Relaxed structures from a DFT study of the reaction O-H* + O-SiHCl2* → (O)2SiHCl* + HCl (later ligand exchange; following O-H* + SiHCl3 → O-SiHCl2* + HCl; the grafted Si is bonded to one O of the surface) on hydroxylated α-Al2O3(0001), with 15.3 bridging OH per nm²

They can include metastable forms and reference structures, such as a clean host or a free molecule. Learned potentials proposed many of the starting structures, and made any amorphous part.

A slab (Al49Cl2H21O84Si), relaxed in r2SCAN+rVV10 with the first 35 atoms held:
157
Lattice="12.5758 0 0 -6.2879 10.891 0 0 0 22.5" pbc="T T F"
Al 0.001 0 6
Al 8.085 1.556 6
Al 3.594 3.112 6
Al -0.897 4.668 6
Al 7.187 6.224 6
Al 2.696 7.78 6
Al -1.796 9.335 6
O 11.002 0.59 6.137
O 1.299 1.069 6.137
O 3.871 1.453 6.137
O 6.511 2.146 6.137
O 9.383 2.625 6.137
O -0.621 3.009 6.137
O 2.019 3.702 6.137
O 4.892 4.181 6.137
O 7.464 4.565 6.137
O -2.472 5.258 6.137
O 0.401 5.737 6.137
O 2.972 6.121 6.137
O 5.612 6.814 6.137
O -4.091 7.293 6.137
O -1.519 7.677 6.137
O 1.121 8.369 6.137
O 3.994 8.848 6.137
O 6.565 9.233 6.137
O -3.37 9.925 6.137
O -0.498 10.404 6.137
O 2.074 10.789 6.137
Al 5.391 1.038 7.002
Al 0.899 2.594 7.002
Al 8.984 4.149 7.002
Al 4.492 5.705 7.002
Al 0.001 7.261 7.002
Al -4.491 8.817 7.002
Al 3.594 10.373 7.002
Al 2.696 0.519 7.279
Al 10.779 2.075 7.28
Al 6.289 3.631 7.281
Al 1.797 5.188 7.281
Al -2.695 6.742 7.281
Al 5.391 8.299 7.282
Al 0.899 9.855 7.28
O 4.276 0.065 8.277
O 6.79 0.561 8.277
O 9.598 0.934 8.278
O -0.215 1.622 8.279
O 2.298 2.114 8.274
O 5.107 2.489 8.278
O 7.869 3.178 8.28
O 10.381 3.671 8.275
O 0.616 4.048 8.281
O 3.375 4.736 8.286
O 5.889 5.226 8.275
O 8.7 5.601 8.278
O -1.11 6.287 8.283
O 1.401 6.783 8.284
O 4.202 7.153 8.287
O 6.97 7.845 8.277
O -3.091 8.339 8.275
O -0.28 8.711 8.28
O 2.475 9.402 8.281
O 4.991 9.895 8.276
O -4.775 10.269 8.276
Al 3.597 3.107 9.147
Al -0.899 4.662 9.149
Al 7.185 6.222 9.149
Al -1.794 9.334 9.148
Al 8.087 1.556 9.153
Al 2.692 7.786 9.157
Al -6.287 10.889 9.15
Al 5.392 1.037 9.611
Al 0.894 2.589 9.606
Al 8.981 4.151 9.611
Al 4.487 5.707 9.616
Al 0 7.264 9.614
Al -4.492 8.819 9.608
Al 3.591 10.377 9.612
O 8.361 0.122 10.464
O 11.188 0.481 10.464
O 1.114 0.965 10.464
O 3.873 1.674 10.462
O 6.697 2.034 10.468
O 9.199 2.522 10.466
O -0.624 3.238 10.453
O 2.212 3.578 10.455
O 4.707 4.075 10.465
O 7.463 4.789 10.462
O -2.283 5.148 10.464
O 0.23 5.645 10.489
O 2.948 6.34 10.497
O 5.803 6.702 10.452
O 8.298 7.189 10.461
O -1.525 7.898 10.456
O 1.309 8.248 10.487
O 3.805 8.742 10.456
O 6.565 9.459 10.456
O -3.186 9.815 10.462
O -0.682 10.298 10.458
Al 2.696 0.516 11.385
Al 10.784 2.079 11.386
Al 6.295 3.631 11.39
Al 1.812 5.149 11.37
Al -2.703 6.744 11.382
Al 5.401 8.303 11.378
Al 0.902 9.857 11.391
Al 12.554 0.02 11.724
Al 8.065 1.577 11.728
Al 3.585 3.12 11.718
Al -0.919 4.698 11.721
Al 7.162 6.246 11.72
Al 2.692 7.808 11.738
Al -1.82 9.358 11.715
O 0.638 4.229 12.523
O 4.251 7.326 12.507
O -0.275 8.875 12.535
O 6.936 0.444 12.606
H 4.827 0.596 12.649
O 9.61 1.109 12.567
O -0.417 1.548 12.622
O 2.446 2.005 12.609
H 0.35 2.143 12.625
O 5.118 2.656 12.569
O 7.663 3.1 12.627
O -2.034 3.566 12.609
O 3.166 4.648 12.613
O 6.033 5.116 12.603
H 3.917 5.265 12.64
O 8.704 5.768 12.563
O -1.322 6.222 12.62
H -0.628 6.901 12.601
O 6.771 7.77 12.618
O -2.942 8.226 12.604
H 7.526 8.381 12.646
O 2.281 9.328 12.628
O 5.135 9.785 12.593
O -4.765 10.438 12.561
O -2.219 10.878 12.622
H 8.412 3.719 12.653
H 3.034 9.943 12.659
O 1.63 6.727 12.826
H 2.833 1.714 13.437
H -1.659 3.281 13.446
H 6.401 4.849 13.448
H 4.439 7.421 13.441
H -2.568 7.959 13.447
H 5.467 9.492 13.444
H 7.29 0.157 13.451
H 9.775 1.345 13.479
H 5.287 2.901 13.478
H 0.867 4.265 13.45
H 8.874 6.021 13.47
H -0.122 9.055 13.465
H -4.593 10.661 13.475
Si 1.613 6.544 14.408
H 1.169 5.22 14.867
Cl 3.399 6.842 15.411
Cl 0.325 7.84 15.39

A slab (Al49Cl2H21O84Si), relaxed in r2SCAN+rVV10 with the first 35 atoms held:
157
Lattice="12.5758 0 0 -6.2879 10.891 0 0 0 22.5" pbc="T T F"
Al 0.001 0 6
Al 8.085 1.556 6
Al 3.594 3.112 6
Al -0.897 4.668 6
Al 7.187 6.224 6
Al 2.696 7.78 6
Al -1.796 9.335 6
O 11.002 0.59 6.137
O 1.299 1.069 6.137
O 3.871 1.453 6.137
O 6.511 2.146 6.137
O 9.383 2.625 6.137
O -0.621 3.009 6.137
O 2.019 3.702 6.137
O 4.892 4.181 6.137
O 7.464 4.565 6.137
O -2.472 5.258 6.137
O 0.401 5.737 6.137
O 2.972 6.121 6.137
O 5.612 6.814 6.137
O -4.091 7.293 6.137
O -1.519 7.677 6.137
O 1.121 8.369 6.137
O 3.994 8.848 6.137
O 6.565 9.233 6.137
O -3.37 9.925 6.137
O -0.498 10.404 6.137
O 2.074 10.789 6.137
Al 5.391 1.038 7.002
Al 0.899 2.594 7.002
Al 8.984 4.149 7.002
Al 4.492 5.705 7.002
Al 0.001 7.261 7.002
Al -4.491 8.817 7.002
Al 3.594 10.373 7.002
Al 2.695 0.519 7.279
Al 10.78 2.075 7.28
Al 6.289 3.631 7.281
Al 1.797 5.187 7.282
Al -2.695 6.742 7.281
Al 5.391 8.299 7.282
Al 0.899 9.856 7.28
O 4.277 0.065 8.278
O 6.79 0.56 8.278
O 9.597 0.933 8.279
O -0.215 1.622 8.278
O 2.298 2.114 8.274
O 5.107 2.488 8.277
O 7.869 3.177 8.28
O 10.381 3.671 8.275
O 0.616 4.048 8.28
O 3.376 4.736 8.285
O 5.89 5.225 8.273
O 8.7 5.601 8.277
O -1.11 6.288 8.284
O 1.4 6.785 8.284
O 4.202 7.153 8.287
O 6.97 7.845 8.276
O -3.09 8.338 8.275
O -0.279 8.712 8.281
O 2.474 9.401 8.282
O 4.991 9.894 8.277
O -4.775 10.268 8.276
Al 3.596 3.107 9.148
Al 7.185 6.221 9.148
Al -1.794 9.335 9.146
Al 0.002 -0.001 9.151
Al 8.087 1.556 9.153
Al -0.898 4.663 9.15
Al 2.693 7.785 9.154
Al 5.392 1.038 9.611
Al 0.895 2.591 9.608
Al 8.982 4.151 9.611
Al 4.486 5.705 9.618
Al 0 7.262 9.614
Al -4.494 8.819 9.607
Al 3.593 10.377 9.612
O 8.363 0.12 10.467
O 11.187 0.481 10.465
O 1.113 0.964 10.463
O 3.873 1.673 10.462
O 6.698 2.033 10.469
O 9.2 2.522 10.466
O -0.623 3.239 10.453
O 2.212 3.578 10.454
O 4.71 4.073 10.463
O 7.464 4.788 10.461
O -2.283 5.149 10.462
O 0.231 5.647 10.488
O 2.944 6.339 10.496
O 5.803 6.7 10.452
O 8.298 7.188 10.458
O -1.521 7.902 10.461
O 1.302 8.249 10.496
O 3.804 8.74 10.455
O 6.564 9.459 10.457
O -3.186 9.816 10.46
O -0.68 10.3 10.464
Al 2.693 0.519 11.388
Al 10.786 2.081 11.39
Al 6.295 3.63 11.39
Al 1.811 5.144 11.387
Al -2.705 6.743 11.379
Al 5.402 8.301 11.379
Al 0.903 9.857 11.391
Al 12.552 0.021 11.725
Al 8.069 1.579 11.725
Al 3.585 3.122 11.718
Al -0.915 4.701 11.722
Al 7.162 6.244 11.72
Al 2.698 7.797 11.728
Al -1.826 9.36 11.709
O 0.637 4.232 12.527
O 4.255 7.32 12.504
O 6.948 0.439 12.615
H 4.814 0.608 12.649
O 9.611 1.109 12.57
O -0.417 1.549 12.621
O 2.443 2.004 12.599
H 0.343 2.153 12.636
O 5.12 2.651 12.569
O 7.665 3.099 12.627
O -2.033 3.57 12.61
O 3.169 4.643 12.607
O 6.036 5.113 12.604
H 3.91 5.269 12.65
O 8.704 5.767 12.56
O -1.328 6.229 12.615
H -0.63 6.902 12.596
O 6.773 7.77 12.615
O -2.953 8.23 12.595
H 7.529 8.379 12.643
O -0.289 8.886 12.574
O 2.283 9.315 12.635
O 5.131 9.784 12.593
O -4.768 10.438 12.562
O -2.219 10.876 12.624
H 8.415 3.717 12.652
H 3.041 9.924 12.67
O 1.632 6.727 12.836
H 7.342 0.17 13.448
H 2.802 1.738 13.449
H 6.408 4.845 13.447
H 4.432 7.413 13.44
H -2.588 7.957 13.44
H 5.461 9.49 13.445
H 9.78 1.359 13.478
H 5.279 2.909 13.477
H -1.655 3.302 13.451
H 0.825 4.355 13.46
H 8.878 6.006 13.47
H -0.194 9.232 13.463
H -4.599 10.666 13.475
Si 1.521 6.955 14.41
H 0.723 8.107 14.84
Cl 0.646 5.359 15.408
Cl 3.317 7.176 15.426

A slab (Al49Cl2H21O84Si), relaxed in r2SCAN+rVV10 with the first 35 atoms held:
157
Lattice="12.5758 0 0 -6.2879 10.891 0 0 0 22.5" pbc="T T F"
Al 0.001 0 6
Al 8.085 1.556 6
Al 3.594 3.112 6
Al -0.897 4.668 6
Al 7.187 6.224 6
Al 2.696 7.78 6
Al -1.796 9.335 6
O 11.002 0.59 6.137
O 1.299 1.069 6.137
O 3.871 1.453 6.137
O 6.511 2.146 6.137
O 9.383 2.625 6.137
O -0.621 3.009 6.137
O 2.019 3.702 6.137
O 4.892 4.181 6.137
O 7.464 4.565 6.137
O -2.472 5.258 6.137
O 0.401 5.737 6.137
O 2.972 6.121 6.137
O 5.612 6.814 6.137
O -4.091 7.293 6.137
O -1.519 7.677 6.137
O 1.121 8.369 6.137
O 3.994 8.848 6.137
O 6.565 9.233 6.137
O -3.37 9.925 6.137
O -0.498 10.404 6.137
O 2.074 10.789 6.137
Al 5.391 1.038 7.002
Al 0.899 2.594 7.002
Al 8.984 4.149 7.002
Al 4.492 5.705 7.002
Al 0.001 7.261 7.002
Al -4.491 8.817 7.002
Al 3.594 10.373 7.002
Al 2.696 0.518 7.278
Al 10.779 2.074 7.28
Al 6.289 3.631 7.28
Al 1.797 5.188 7.281
Al -2.694 6.742 7.281
Al 5.39 8.3 7.282
Al 0.9 9.855 7.281
O 4.278 0.064 8.277
O 6.79 0.561 8.277
O 9.597 0.936 8.277
O -0.214 1.622 8.278
O 2.299 2.113 8.272
O 5.106 2.489 8.278
O 7.867 3.18 8.282
O 10.38 3.671 8.276
O 0.616 4.047 8.28
O 3.375 4.736 8.285
O 5.888 5.226 8.277
O 8.698 5.6 8.279
O -1.109 6.286 8.283
O 1.404 6.782 8.285
O 4.201 7.152 8.289
O 6.969 7.846 8.276
O -3.09 8.338 8.273
O -0.278 8.709 8.28
O 2.475 9.403 8.281
O 4.991 9.895 8.275
O -4.773 10.269 8.275
Al 3.595 3.107 9.142
Al -0.899 4.662 9.148
Al 7.183 6.225 9.146
Al -1.791 9.331 9.148
Al 8.088 1.556 9.155
Al 2.693 7.789 9.163
Al -6.287 10.889 9.152
Al 5.394 1.032 9.609
Al 0.892 2.587 9.605
Al 8.978 4.153 9.612
Al 4.487 5.71 9.616
Al 0.006 7.261 9.615
Al -4.49 8.82 9.605
Al 3.592 10.38 9.615
O 6.57 9.467 10.45
O 8.36 0.128 10.461
O 11.19 0.489 10.46
O 1.117 0.965 10.464
O 3.871 1.666 10.459
O 6.692 2.037 10.467
O 9.193 2.528 10.469
O -0.626 3.239 10.452
O 2.209 3.572 10.453
O 4.701 4.075 10.468
O 7.456 4.794 10.47
O -2.285 5.15 10.464
O 0.232 5.642 10.489
O 2.957 6.329 10.508
O 5.799 6.707 10.461
O 8.303 7.188 10.453
O -1.521 7.894 10.455
O 1.315 8.239 10.486
O 3.805 8.742 10.455
O -3.18 9.808 10.46
O -0.677 10.294 10.459
Al 2.699 0.5 11.386
Al 10.78 2.082 11.388
Al 6.284 3.634 11.38
Al 1.813 5.145 11.376
Al -2.698 6.742 11.382
Al 5.405 8.332 11.382
Al 0.912 9.851 11.389
Al -0.014 0.035 11.73
Al 8.057 1.585 11.732
Al 3.571 3.086 11.708
Al -0.918 4.697 11.72
Al 7.171 6.262 11.71
Al 2.711 7.794 11.749
Al -1.808 9.351 11.715
O 0.636 4.219 12.526
O -0.266 8.864 12.537
O 6.933 0.445 12.608
H 4.84 0.579 12.646
O 9.602 1.124 12.567
O -0.417 1.561 12.621
O 2.442 1.98 12.605
H 0.34 2.17 12.626
O 5.118 2.666 12.56
O 7.643 3.122 12.623
O -2.04 3.573 12.606
O 3.153 4.598 12.623
O 5.992 5.165 12.618
O 8.698 5.767 12.565
O -1.318 6.221 12.622
H -0.625 6.901 12.603
O 4.267 7.462 12.576
O 6.786 7.784 12.601
O -2.938 8.223 12.6
H 7.536 8.4 12.639
O 2.281 9.33 12.608
O 5.129 9.82 12.57
H 3.046 9.93 12.648
O -4.761 10.428 12.556
O -2.211 10.868 12.621
H 8.398 3.734 12.65
H 3.967 5.115 12.651
O 1.662 6.702 12.824
H 4.661 6.732 13.051
H 7.294 0.149 13.448
H 2.819 1.699 13.442
H -1.676 3.289 13.447
H -2.571 7.959 13.447
H 5.347 9.461 13.432
H 9.782 1.326 13.484
H 5.294 2.856 13.481
H 0.828 4.307 13.459
H 6.37 4.875 13.454
H 8.862 6.032 13.47
H -0.095 9.033 13.466
H -4.593 10.638 13.474
Si 1.669 6.531 14.413
H 0.965 5.317 14.858
Cl 3.487 6.454 15.371
Cl 0.665 8.049 15.408

A slab (Al49Cl2H21O84Si), relaxed in r2SCAN+rVV10 with the first 35 atoms held:
157
Lattice="12.5758 0 0 -6.2879 10.891 0 0 0 22.5" pbc="T T F"
Al 0.001 0 6
Al 8.085 1.556 6
Al 3.594 3.112 6
Al -0.897 4.668 6
Al 7.187 6.224 6
Al 2.696 7.78 6
Al -1.796 9.335 6
O 11.002 0.59 6.137
O 1.299 1.069 6.137
O 3.871 1.453 6.137
O 6.511 2.146 6.137
O 9.383 2.625 6.137
O -0.621 3.009 6.137
O 2.019 3.702 6.137
O 4.892 4.181 6.137
O 7.464 4.565 6.137
O -2.472 5.258 6.137
O 0.401 5.737 6.137
O 2.972 6.121 6.137
O 5.612 6.814 6.137
O -4.091 7.293 6.137
O -1.519 7.677 6.137
O 1.121 8.369 6.137
O 3.994 8.848 6.137
O 6.565 9.233 6.137
O -3.37 9.925 6.137
O -0.498 10.404 6.137
O 2.074 10.788 6.137
Al 5.39 1.038 7.002
Al 0.899 2.594 7.002
Al 8.984 4.149 7.002
Al 4.492 5.705 7.002
Al 0.001 7.261 7.002
Al -4.49 8.817 7.002
Al 3.594 10.373 7.002
Al 2.696 0.518 7.28
Al 10.779 2.075 7.28
Al 6.29 3.631 7.28
Al 1.797 5.19 7.282
Al -2.694 6.742 7.281
Al 5.391 8.298 7.281
Al 0.899 9.855 7.281
O 4.274 0.068 8.282
O 6.788 0.56 8.278
O 9.598 0.933 8.278
O -0.215 1.622 8.279
O 2.297 2.116 8.279
O 5.105 2.488 8.279
O 7.87 3.176 8.28
O 10.385 3.669 8.276
O 0.616 4.047 8.283
O 3.375 4.736 8.285
O 5.89 5.224 8.273
O 8.702 5.599 8.277
O -1.11 6.289 8.282
O 1.4 6.785 8.281
O 4.204 7.153 8.284
O 6.972 7.844 8.277
O -3.092 8.34 8.275
O -0.28 8.713 8.28
O 2.476 9.402 8.28
O 4.992 9.894 8.274
O -4.775 10.27 8.278
Al 3.595 3.112 9.145
Al 7.189 6.218 9.147
Al 6.287 10.89 9.147
Al 8.086 1.554 9.154
Al -0.898 4.667 9.153
Al 2.693 7.784 9.158
Al -1.794 9.334 9.152
Al 5.389 1.038 9.613
Al 0.897 2.594 9.607
Al 8.986 4.146 9.612
Al 4.489 5.709 9.612
Al 0 7.269 9.617
Al -4.491 8.814 9.607
Al 3.588 10.374 9.612
O 5.808 6.695 10.449
O 8.359 0.123 10.463
O 11.186 0.475 10.464
O 1.107 0.966 10.47
O 3.863 1.68 10.471
O 6.696 2.034 10.467
O 9.203 2.519 10.469
O -0.615 3.227 10.466
O 2.205 3.59 10.471
O 4.712 4.074 10.458
O 7.468 4.784 10.46
O -2.276 5.138 10.46
O 0.23 5.65 10.487
O 2.955 6.348 10.483
O 8.304 7.184 10.459
O -1.527 7.903 10.454
O 1.309 8.253 10.485
O 3.808 8.742 10.454
O 6.563 9.452 10.454
O -3.19 9.816 10.463
O -0.688 10.302 10.465
Al 2.686 0.517 11.374
Al 10.787 2.072 11.392
Al 6.299 3.628 11.388
Al 1.816 5.191 11.387
Al -2.692 6.737 11.378
Al 5.401 8.285 11.377
Al 0.899 9.858 11.397
Al 8.069 1.575 11.729
Al 3.593 3.138 11.708
Al -0.898 4.683 11.726
Al 7.172 6.238 11.718
Al 2.696 7.817 11.74
Al -1.826 9.366 11.724
Al 6.25 10.874 11.717
O 4.254 7.312 12.5
O -0.28 8.887 12.541
O 4.046 0.01 12.618
O 6.932 0.45 12.603
H 4.807 0.615 12.649
O 9.613 1.104 12.569
O -0.428 1.498 12.642
H 0.413 1.969 12.644
O 2.394 2.062 12.622
O 5.11 2.651 12.57
O 7.664 3.098 12.626
O -2.011 3.552 12.613
O 0.653 4.35 12.601
O 3.197 4.662 12.601
O 6.038 5.11 12.596
H 3.951 5.277 12.621
O 8.712 5.759 12.558
O -1.326 6.215 12.597
H -0.627 6.887 12.611
O 6.778 7.761 12.614
O -2.943 8.226 12.609
H 7.541 8.362 12.639
O 2.277 9.334 12.626
O 5.127 9.757 12.593
O -4.766 10.449 12.551
H 8.409 3.722 12.653
H 3.026 9.952 12.665
O 1.639 6.719 12.791
H 1.066 3.546 12.928
H 6.394 4.852 13.449
H 4.415 7.416 13.439
H -2.562 7.95 13.447
H 5.447 9.469 13.45
H 7.267 0.164 13.456
H 9.774 1.341 13.482
H 2.771 1.761 13.454
H 5.277 2.907 13.477
H -1.643 3.301 13.464
H 8.891 6.001 13.467
H -0.108 8.996 13.478
H -4.573 10.59 13.477
Si 1.621 6.414 14.366
H 1.439 5.049 14.838
Cl 0.118 7.502 15.318
Cl 3.318 7.072 15.385

A slab (Al49ClH20O84Si), relaxed in r2SCAN+rVV10 with the first 35 atoms held:
155
Lattice="12.5758 0 0 -6.2879 10.891 0 0 0 22.5" pbc="T T F"
Al 0.001 0 6
Al 8.085 1.556 6
Al 3.594 3.112 6
Al -0.897 4.668 6
Al 7.187 6.224 6
Al 2.696 7.78 6
Al -1.796 9.335 6
O 11.002 0.59 6.137
O 1.299 1.069 6.137
O 3.871 1.453 6.137
O 6.511 2.146 6.137
O 9.383 2.625 6.137
O -0.621 3.009 6.137
O 2.019 3.702 6.137
O 4.892 4.181 6.137
O 7.464 4.565 6.137
O -2.472 5.258 6.137
O 0.401 5.737 6.137
O 2.972 6.121 6.137
O 5.612 6.814 6.137
O -4.091 7.293 6.137
O -1.519 7.677 6.137
O 1.121 8.369 6.137
O 3.994 8.848 6.137
O 6.565 9.233 6.137
O -3.37 9.925 6.137
O -0.498 10.404 6.137
O 2.074 10.788 6.137
Al 5.39 1.038 7.002
Al 0.899 2.594 7.002
Al 8.984 4.149 7.002
Al 4.492 5.705 7.002
Al 0.001 7.261 7.002
Al -4.49 8.817 7.002
Al 3.594 10.373 7.002
Al 2.696 0.518 7.282
Al 10.777 2.074 7.28
Al 6.291 3.63 7.283
Al 1.798 5.189 7.278
Al -2.696 6.743 7.28
Al 5.392 8.297 7.281
Al 0.899 9.857 7.281
O 4.275 0.071 8.287
O 6.787 0.56 8.28
O 9.597 0.931 8.278
O -0.215 1.619 8.279
O 2.297 2.116 8.287
O 5.105 2.49 8.286
O 7.87 3.174 8.28
O 10.383 3.667 8.274
O 0.615 4.046 8.284
O 3.375 4.73 8.284
O 5.89 5.22 8.277
O 8.702 5.597 8.277
O -1.117 6.293 8.274
O 1.4 6.786 8.279
O 4.206 7.153 8.275
O 6.977 7.844 8.274
O -3.089 8.342 8.276
O -0.282 8.716 8.284
O 2.474 9.401 8.28
O 4.991 9.893 8.274
O -4.773 10.271 8.277
Al -0.909 4.669 9.142
Al 6.288 10.884 9.146
Al 8.085 1.553 9.157
Al 3.601 3.109 9.158
Al 7.194 6.219 9.156
Al 2.699 7.785 9.155
Al -1.798 9.34 9.158
Al 5.391 1.04 9.625
Al 0.888 2.582 9.6
Al 8.977 4.144 9.619
Al 4.506 5.705 9.604
Al -0.012 7.286 9.602
Al -4.485 8.808 9.608
Al 3.587 10.371 9.614
O 0.201 5.653 10.44
O 5.812 6.706 10.431
O 3.804 8.734 10.449
O 6.566 9.454 10.445
O 8.358 0.117 10.464
O 11.187 0.472 10.466
O 1.106 0.965 10.473
O 3.864 1.687 10.489
O 6.689 2.038 10.475
O 9.205 2.514 10.465
O -0.616 3.223 10.465
O 2.205 3.594 10.475
O 4.682 4.084 10.488
O 7.465 4.781 10.462
O -2.28 5.138 10.463
O 2.971 6.333 10.456
O 8.311 7.182 10.461
O -1.523 7.907 10.464
O 1.308 8.234 10.493
O -3.184 9.816 10.466
O -0.681 10.298 10.476
Al 1.77 5.207 11.241
Al 2.69 0.513 11.378
Al 10.784 2.065 11.397
Al 6.29 3.638 11.428
Al -2.689 6.741 11.394
Al 5.408 8.285 11.359
Al 0.913 9.846 11.404
Al 8.064 1.579 11.728
Al 3.587 3.154 11.749
Al -0.918 4.682 11.718
Al 7.176 6.221 11.735
Al -1.811 9.364 11.735
Al 6.249 10.866 11.716
Al 2.696 7.78 11.752
O 0.67 4.317 12.54
O 4.281 7.308 12.493
O -4.766 10.441 12.545
O 4.049 0.007 12.627
O 6.939 0.436 12.604
O 9.608 1.099 12.566
O 2.371 2.043 12.613
O 5.094 2.672 12.618
O 7.656 3.089 12.618
H 1.033 3.428 12.636
O -2.002 3.541 12.617
O 6.055 5.104 12.602
O 8.725 5.754 12.551
O -1.303 6.206 12.609
O 6.784 7.765 12.596
O -2.939 8.228 12.61
H 7.552 8.358 12.618
O -0.27 8.865 12.575
O 2.281 9.302 12.629
O 5.126 9.747 12.586
H 4.797 0.626 12.677
O -0.443 1.469 12.664
H 8.371 3.74 12.692
H 5.162 5.474 12.658
O 1.694 6.594 12.74
H -0.573 6.844 12.661
H 3.038 9.912 12.669
H 0.413 1.898 12.758
O 3.166 4.61 12.759
H 4.432 7.452 13.431
H 5.464 9.452 13.434
H 7.287 0.19 13.463
H 9.769 1.34 13.478
H 2.729 1.768 13.462
H 5.304 3.078 13.464
H -1.634 3.297 13.469
H 8.843 5.931 13.484
H -2.585 7.941 13.454
H -0.079 9.08 13.488
H -4.558 10.538 13.473
Si 2.318 5.517 13.8
H 1.432 4.885 14.781
Cl 3.596 6.419 15.218

A slab (Al49ClH20O84Si), relaxed in r2SCAN+rVV10 with the first 35 atoms held:
155
Lattice="12.5758 0 0 -6.2879 10.891 0 0 0 22.5" pbc="T T F"
Al 0.001 0 6
Al 8.085 1.556 6
Al 3.594 3.112 6
Al -0.897 4.668 6
Al 7.187 6.224 6
Al 2.696 7.78 6
Al -1.796 9.335 6
O 11.002 0.59 6.137
O 1.299 1.069 6.137
O 3.871 1.453 6.137
O 6.511 2.146 6.137
O 9.383 2.625 6.137
O -0.621 3.009 6.137
O 2.019 3.702 6.137
O 4.892 4.181 6.137
O 7.464 4.565 6.137
O -2.472 5.258 6.137
O 0.401 5.737 6.137
O 2.972 6.121 6.137
O 5.612 6.814 6.137
O -4.091 7.293 6.137
O -1.519 7.677 6.137
O 1.121 8.369 6.137
O 3.994 8.848 6.137
O 6.565 9.233 6.137
O -3.37 9.925 6.137
O -0.498 10.404 6.137
O 2.074 10.788 6.137
Al 5.39 1.038 7.002
Al 0.899 2.594 7.002
Al 8.984 4.149 7.002
Al 4.492 5.705 7.002
Al 0.001 7.261 7.002
Al -4.49 8.817 7.002
Al 3.594 10.373 7.002
Al 2.695 0.518 7.279
Al 10.778 2.074 7.282
Al 6.291 3.63 7.279
Al 1.796 5.189 7.28
Al -2.695 6.743 7.281
Al 5.39 8.299 7.282
Al 0.9 9.855 7.282
O 4.276 0.065 8.28
O 6.79 0.558 8.28
O 9.598 0.934 8.28
O -0.218 1.624 8.286
O 2.297 2.112 8.272
O 5.108 2.485 8.273
O 7.871 3.176 8.282
O 10.386 3.667 8.281
O 0.611 4.046 8.28
O 3.375 4.733 8.279
O 5.892 5.227 8.273
O 8.701 5.599 8.277
O -1.111 6.289 8.283
O 1.4 6.786 8.283
O 4.207 7.157 8.28
O 6.969 7.846 8.277
O -3.094 8.339 8.274
O -0.282 8.714 8.28
O 2.477 9.402 8.286
O 4.99 9.895 8.281
O -4.778 10.269 8.277
Al 3.599 3.105 9.135
Al 7.188 6.223 9.148
Al -1.799 9.334 9.15
Al 8.088 1.554 9.155
Al -0.901 4.666 9.155
Al 2.7 7.787 9.165
Al 6.286 10.888 9.157
Al 5.392 1.034 9.613
Al 0.889 2.582 9.605
Al 8.982 4.148 9.614
Al 4.499 5.706 9.604
Al -0.002 7.272 9.609
Al -4.5 8.823 9.609
Al 3.592 10.375 9.622
O 2.191 3.578 10.447
O 4.711 4.065 10.441
O 8.362 0.122 10.47
O 11.185 0.488 10.475
O 1.109 0.96 10.463
O 3.865 1.672 10.457
O 6.697 2.032 10.468
O 9.204 2.524 10.474
O -0.596 3.247 10.498
O 7.46 4.788 10.459
O -2.28 5.142 10.46
O 0.229 5.636 10.471
O 2.969 6.354 10.454
O 5.795 6.701 10.461
O 8.29 7.188 10.453
O -1.528 7.906 10.452
O 1.302 8.247 10.491
O 3.8 8.743 10.476
O 6.557 9.457 10.464
O -3.191 9.818 10.461
O -0.683 10.298 10.471
Al 1.831 5.177 11.287
Al 2.687 0.516 11.393
Al 10.789 2.089 11.409
Al 6.29 3.627 11.386
Al -2.717 6.743 11.36
Al 5.386 8.299 11.395
Al 0.903 9.852 11.395
Al 12.547 0.02 11.73
Al 8.066 1.576 11.73
Al 3.583 3.113 11.696
Al -0.895 4.711 11.74
Al 7.153 6.242 11.721
Al -1.827 9.363 11.719
Al 2.664 7.782 11.773
O 3.177 4.657 12.511
O 6.936 0.439 12.609
O 9.609 1.12 12.581
O -0.414 1.546 12.638
O 2.416 2.024 12.578
O 5.108 2.653 12.564
O 7.658 3.1 12.626
O -2.009 3.58 12.63
O 6.025 5.109 12.597
H 3.907 5.291 12.603
O 8.697 5.763 12.552
O -1.35 6.265 12.568
H -0.693 6.982 12.573
O 4.229 7.315 12.551
O 6.763 7.765 12.622
O -2.973 8.237 12.585
H 7.521 8.374 12.643
O -0.289 8.859 12.571
O 2.263 9.318 12.639
O 5.13 9.781 12.606
O -4.773 10.441 12.567
O -2.229 10.882 12.625
H 4.805 0.613 12.66
H 0.365 2.123 12.686
H 8.403 3.723 12.653
O 1.617 6.645 12.72
H 3.025 9.921 12.667
O 0.618 4.411 12.769
H 6.387 4.838 13.444
H -2.628 7.963 13.437
H 7.31 0.165 13.45
H 9.766 1.373 13.49
H 2.72 1.812 13.463
H 5.249 2.917 13.474
H -1.604 3.305 13.457
H 8.883 5.997 13.461
H 4.389 7.434 13.487
H -0.12 9.096 13.483
H 5.482 9.497 13.452
H -4.592 10.661 13.48
Si 1.105 5.573 13.815
H 0.035 6.112 14.667
Cl 2.412 4.968 15.316
